Relaxed surfaces of TaNb4C4 (I4/m)

Miller indices refer to the conventional cell with roughly a = 7.0 Å, c = 4.5 Å. A slab's termination, or an adsorbate's site, needn't be the most stable one. Unless it was free, the lattice is the bulk crystal's, which may come from another functional.

A (001) slab (16 C, 16 Nb and 4 Ta atoms), relaxed in RPBE:
36
Lattice="7.0423 0 0 0 7.0423 0 0 0 21.7065" pbc="T T F"
C 4.928 0.732 7.361
C 0.732 2.115 7.361
C 6.31 4.928 7.361
C 2.115 6.31 7.361
Ta 0 0 7.53
Nb 2.734 1.296 7.592
Nb 5.746 2.734 7.592
Nb 1.296 4.309 7.592
Nb 4.309 5.746 7.592
C 2.837 1.405 9.711
C 5.637 2.837 9.711
Ta 3.521 3.521 9.716
C 1.405 4.205 9.711
C 4.205 5.637 9.711
Nb 4.904 0.728 9.763
Nb 0.728 2.138 9.763
Nb 6.315 4.904 9.763
Nb 2.138 6.315 9.763
Nb 2.793 1.383 11.943
Nb 5.659 2.793 11.943
Nb 1.383 4.249 11.943
Nb 4.249 5.659 11.943
Ta 0 0 11.991
C 4.926 0.684 11.996
C 0.684 2.116 11.996
C 6.359 4.926 11.996
C 2.116 6.359 11.996
Nb 4.817 0.788 14.114
Nb 0.788 2.225 14.114
Nb 6.255 4.817 14.114
Nb 2.225 6.255 14.114
Ta 3.521 3.521 14.177
C 2.789 1.406 14.346
C 5.636 2.789 14.346
C 1.406 4.253 14.346
C 4.253 5.636 14.346

A (001) slab with O added as an adsorbate (16 C, 16 Nb, 1 O and 4 Ta atoms), relaxed in RPBE with the first 18 atoms held:
37
Lattice="7.0423 0 0 0 7.0423 0 0 0 21.7065" pbc="T T F"
C 4.928 0.732 6.111
C 0.732 2.115 6.111
C 6.31 4.928 6.111
C 2.115 6.31 6.111
Ta 0 0 6.28
Nb 2.734 1.296 6.342
Nb 5.746 2.734 6.342
Nb 1.296 4.309 6.342
Nb 4.309 5.746 6.342
Nb 4.904 0.728 8.513
C 2.837 1.405 8.461
Nb 0.728 2.138 8.513
C 5.637 2.837 8.461
Ta 3.521 3.521 8.466
C 1.405 4.205 8.461
Nb 6.315 4.904 8.513
C 4.205 5.637 8.461
Nb 2.138 6.315 8.513
C 4.924 0.686 10.741
Nb 2.805 1.393 10.682
C 0.685 2.118 10.74
Nb 5.649 2.805 10.682
Nb 1.393 4.238 10.682
C 6.356 4.924 10.74
Nb 4.237 5.649 10.682
C 2.118 6.357 10.74
Ta 0 0 10.774
Nb 4.814 0.801 12.839
Nb 0.8 2.228 12.838
Nb 6.241 4.815 12.839
Nb 2.227 6.242 12.838
O 0 0 12.922
Ta 3.521 3.522 12.894
C 2.795 1.414 13.083
C 5.628 2.796 13.083
C 1.412 4.246 13.083
C 4.245 5.63 13.083
